Relaxed structures: Fm-3m Ag(100) on I-42m Cu2WS4(001)

13 cells of Ag(100) on 4 of Cu2WS4(001), with [05-1] along [100]; the film is strained by +3.7% and +3.7% in the plane and −5.2% along its normal. The learned potential PET-MAD placed the film on the substrate, for up to three pairs of terminations. DFT then relaxed up to 6 Å on each side of the interface, with the rest of the substrate held and the rest of the film rigid, and the same atoms of each slab alone.

The interface (Ag78Cu32S64W16), relaxed in r2SCAN+rVV10:
190
Lattice="10.7949 0 0 0 10.7949 0 0 0 43.2" pbc="T T F"
S 1.407 1.408 6.745
S 6.804 1.408 6.745
S 3.988 3.987 6.745
S 9.385 3.987 6.745
S 1.407 6.806 6.745
S 6.804 6.806 6.745
S 3.988 9.384 6.745
S 9.385 9.384 6.745
Cu 2.697 0 8.044
Cu 8.094 0 8.044
Cu 0 2.694 8.048
W 2.698 2.698 8.033
Cu 5.397 2.694 8.048
W 8.095 2.698 8.033
Cu 2.697 5.398 8.044
Cu 8.094 5.398 8.044
Cu 0 8.092 8.048
W 2.698 8.096 8.033
Cu 5.397 8.092 8.048
W 8.095 8.096 8.033
S 3.982 1.41 9.331
S 9.379 1.41 9.331
S 1.409 3.984 9.331
S 6.807 3.984 9.331
S 3.982 6.807 9.331
S 9.379 6.807 9.331
S 1.409 9.381 9.331
S 6.807 9.381 9.331
S 1.288 1.288 11.863
S 6.686 1.288 11.863
S 4.109 4.109 11.863
S 9.507 4.109 11.863
S 1.288 6.686 11.863
S 6.686 6.686 11.863
S 4.109 9.507 11.863
S 9.507 9.507 11.863
W 0 0 13.152
Cu 2.699 0 13.152
W 5.397 0 13.152
Cu 8.096 0 13.152
Cu 0 2.699 13.152
Cu 5.397 2.699 13.152
W 0 5.397 13.152
Cu 2.699 5.397 13.152
W 5.397 5.397 13.152
Cu 8.096 5.397 13.152
Cu 0 8.096 13.152
Cu 5.397 8.096 13.152
S 4.109 1.288 14.441
S 9.507 1.288 14.441
S 1.288 4.109 14.441
S 6.686 4.109 14.441
S 4.109 6.686 14.441
S 9.507 6.686 14.441
S 1.288 9.507 14.441
S 6.686 9.507 14.441
S 1.411 1.411 16.915
S 6.808 1.411 16.915
S 3.987 3.987 16.915
S 9.384 3.987 16.915
S 1.411 6.808 16.915
S 6.808 6.808 16.915
S 3.987 9.384 16.915
S 9.384 9.384 16.915
Cu 2.699 0 18.204
Cu 8.096 0 18.204
Cu 0 2.699 18.204
W 2.699 2.699 18.204
Cu 5.397 2.699 18.204
W 8.096 2.699 18.204
Cu 2.699 5.397 18.204
Cu 8.096 5.397 18.204
Cu 0 8.096 18.204
W 2.699 8.096 18.204
Cu 5.397 8.096 18.204
W 8.096 8.096 18.204
S 3.987 1.411 19.493
S 9.384 1.411 19.493
S 1.411 3.987 19.493
S 6.808 3.987 19.493
S 3.987 6.808 19.493
S 9.384 6.808 19.493
S 1.411 9.384 19.493
S 6.808 9.384 19.493
S 4.158 4.151 21.828
S 1.248 1.224 21.859
S 9.439 4.061 21.937
S 1.273 6.704 21.895
S 4.129 9.492 21.909
S 6.779 1.319 21.958
S 6.772 6.791 22.012
S 9.429 9.408 22.048
Cu 5.408 2.743 23.146
W 0.016 5.343 23.138
Cu 2.713 5.394 23.107
W 5.411 5.442 23.147
Cu 2.694 10.786 23.148
W 5.391 0.05 23.155
Cu 10.793 2.648 23.159
W 0 10.742 23.195
Cu 8.113 5.401 23.285
Cu 0.021 8.043 23.296
Cu 5.391 8.142 23.286
Cu 8.09 10.787 23.336
S 4.067 1.36 24.436
S 1.356 4.042 24.412
S 6.631 4.14 24.545
S 4.066 6.673 24.494
S 9.589 1.262 24.595
S 9.611 6.556 24.638
S 1.335 9.502 24.55
S 6.56 9.63 24.681
Ag 4.12 1.992 26.934
Ag 1.642 3.681 26.935
Ag 3.289 6.16 26.934
Ag 0.798 7.835 26.931
Ag 4.966 8.64 26.927
Ag 2.467 10.313 26.914
Ag 6.648 0.348 26.952
Ag 10.761 1.209 26.963
Ag 8.277 2.837 26.968
Ag 5.802 4.474 26.977
Ag 9.915 5.325 26.962
Ag 7.447 6.987 26.988
Ag 9.109 9.474 26.991
Ag 2.043 1.597 28.819
Ag 6.193 2.394 28.84
Ag 10.361 3.275 28.841
Ag 3.714 4.072 28.819
Ag 1.23 5.76 28.817
Ag 5.366 6.566 28.83
Ag 2.888 8.24 28.818
Ag 0.402 9.91 28.831
Ag 4.53 10.711 28.814
Ag 8.689 0.767 28.856
Ag 7.87 4.904 28.861
Ag 9.543 7.409 28.854
Ag 7.021 9.058 28.853
Ag 10.773 1.182 30.745
Ag 4.12 1.996 30.743
Ag 1.643 3.675 30.743
Ag 5.784 4.49 30.743
Ag 3.297 6.157 30.741
Ag 0.818 7.828 30.747
Ag 4.952 8.645 30.748
Ag 2.469 10.312 30.744
Ag 6.607 0.336 30.75
Ag 8.278 2.834 30.758
Ag 9.953 5.336 30.752
Ag 7.45 6.985 30.751
Ag 9.113 9.484 30.75
Ag 8.695 0.76 32.656
Ag 2.052 1.591 32.656
Ag 6.204 2.421 32.656
Ag 10.356 3.252 32.656
Ag 3.713 4.082 32.656
Ag 7.865 4.912 32.656
Ag 1.222 5.743 32.656
Ag 5.374 6.573 32.656
Ag 9.526 7.403 32.656
Ag 2.883 8.234 32.656
Ag 7.035 9.064 32.656
Ag 0.391 9.895 32.656
Ag 4.543 10.725 32.656
Ag 6.617 0.344 34.6
Ag 10.769 1.175 34.6
Ag 4.125 2.005 34.6
Ag 8.277 2.836 34.6
Ag 1.634 3.666 34.6
Ag 5.786 4.496 34.6
Ag 9.938 5.327 34.6
Ag 3.295 6.157 34.6
Ag 7.447 6.988 34.6
Ag 0.804 7.818 34.6
Ag 4.956 8.648 34.6
Ag 9.108 9.479 34.6
Ag 2.465 10.309 34.6
Ag 8.691 0.762 36.492
Ag 2.048 1.592 36.492
Ag 6.2 2.422 36.492
Ag 10.352 3.253 36.492
Ag 3.709 4.083 36.492
Ag 7.861 4.913 36.492
Ag 1.218 5.744 36.492
Ag 5.37 6.574 36.492
Ag 9.522 7.405 36.492
Ag 2.879 8.235 36.492
Ag 7.03 9.065 36.492
Ag 0.388 9.896 36.492
Ag 4.539 10.726 36.492

The strained slab of Fm-3m Ag(100) alone (Ag78), relaxed in r2SCAN+rVV10:
78
Lattice="10.7949 0 0 0 10.7949 0 0 0 23.04" pbc="T T F"
Ag 6.623 0.343 6.781
Ag 10.775 1.173 6.781
Ag 4.132 2.004 6.781
Ag 8.284 2.834 6.781
Ag 1.641 3.664 6.781
Ag 5.793 4.495 6.781
Ag 9.945 5.325 6.781
Ag 3.302 6.155 6.781
Ag 7.454 6.986 6.781
Ag 0.811 7.816 6.781
Ag 4.963 8.647 6.781
Ag 9.114 9.477 6.781
Ag 2.471 10.307 6.781
Ag 8.7 0.758 8.655
Ag 2.057 1.588 8.655
Ag 6.209 2.418 8.655
Ag 10.361 3.249 8.655
Ag 3.718 4.079 8.655
Ag 7.869 4.91 8.655
Ag 1.226 5.74 8.655
Ag 5.378 6.57 8.655
Ag 9.53 7.401 8.655
Ag 2.887 8.231 8.655
Ag 7.039 9.061 8.655
Ag 0.396 9.892 8.655
Ag 4.548 10.722 8.655
Ag 6.625 0.342 10.569
Ag 10.776 1.172 10.569
Ag 4.133 2.003 10.569
Ag 8.285 2.833 10.569
Ag 1.642 3.663 10.569
Ag 5.794 4.494 10.569
Ag 9.946 5.324 10.569
Ag 3.303 6.155 10.569
Ag 7.455 6.985 10.569
Ag 0.812 7.815 10.569
Ag 4.964 8.646 10.569
Ag 9.116 9.476 10.569
Ag 2.473 10.306 10.569
Ag 8.701 0.757 12.482
Ag 2.058 1.587 12.482
Ag 6.21 2.418 12.482
Ag 10.362 3.248 12.482
Ag 3.719 4.078 12.482
Ag 7.871 4.909 12.482
Ag 1.228 5.739 12.482
Ag 5.38 6.569 12.482
Ag 9.531 7.4 12.482
Ag 2.888 8.23 12.482
Ag 7.04 9.061 12.482
Ag 0.397 9.891 12.482
Ag 4.549 10.721 12.482
Ag 6.622 0.341 14.426
Ag 10.774 1.171 14.426
Ag 4.131 2.002 14.426
Ag 8.283 2.832 14.426
Ag 1.64 3.663 14.426
Ag 5.792 4.493 14.426
Ag 9.944 5.323 14.426
Ag 3.301 6.154 14.426
Ag 7.453 6.984 14.426
Ag 0.81 7.814 14.426
Ag 4.962 8.645 14.426
Ag 9.114 9.475 14.426
Ag 2.47 10.306 14.426
Ag 8.697 0.758 16.318
Ag 2.054 1.589 16.318
Ag 6.206 2.419 16.318
Ag 10.358 3.249 16.318
Ag 3.715 4.08 16.318
Ag 7.867 4.91 16.318
Ag 1.224 5.74 16.318
Ag 5.375 6.571 16.318
Ag 9.527 7.401 16.318
Ag 2.884 8.231 16.318
Ag 7.036 9.062 16.318
Ag 0.393 9.892 16.318
Ag 4.545 10.723 16.318
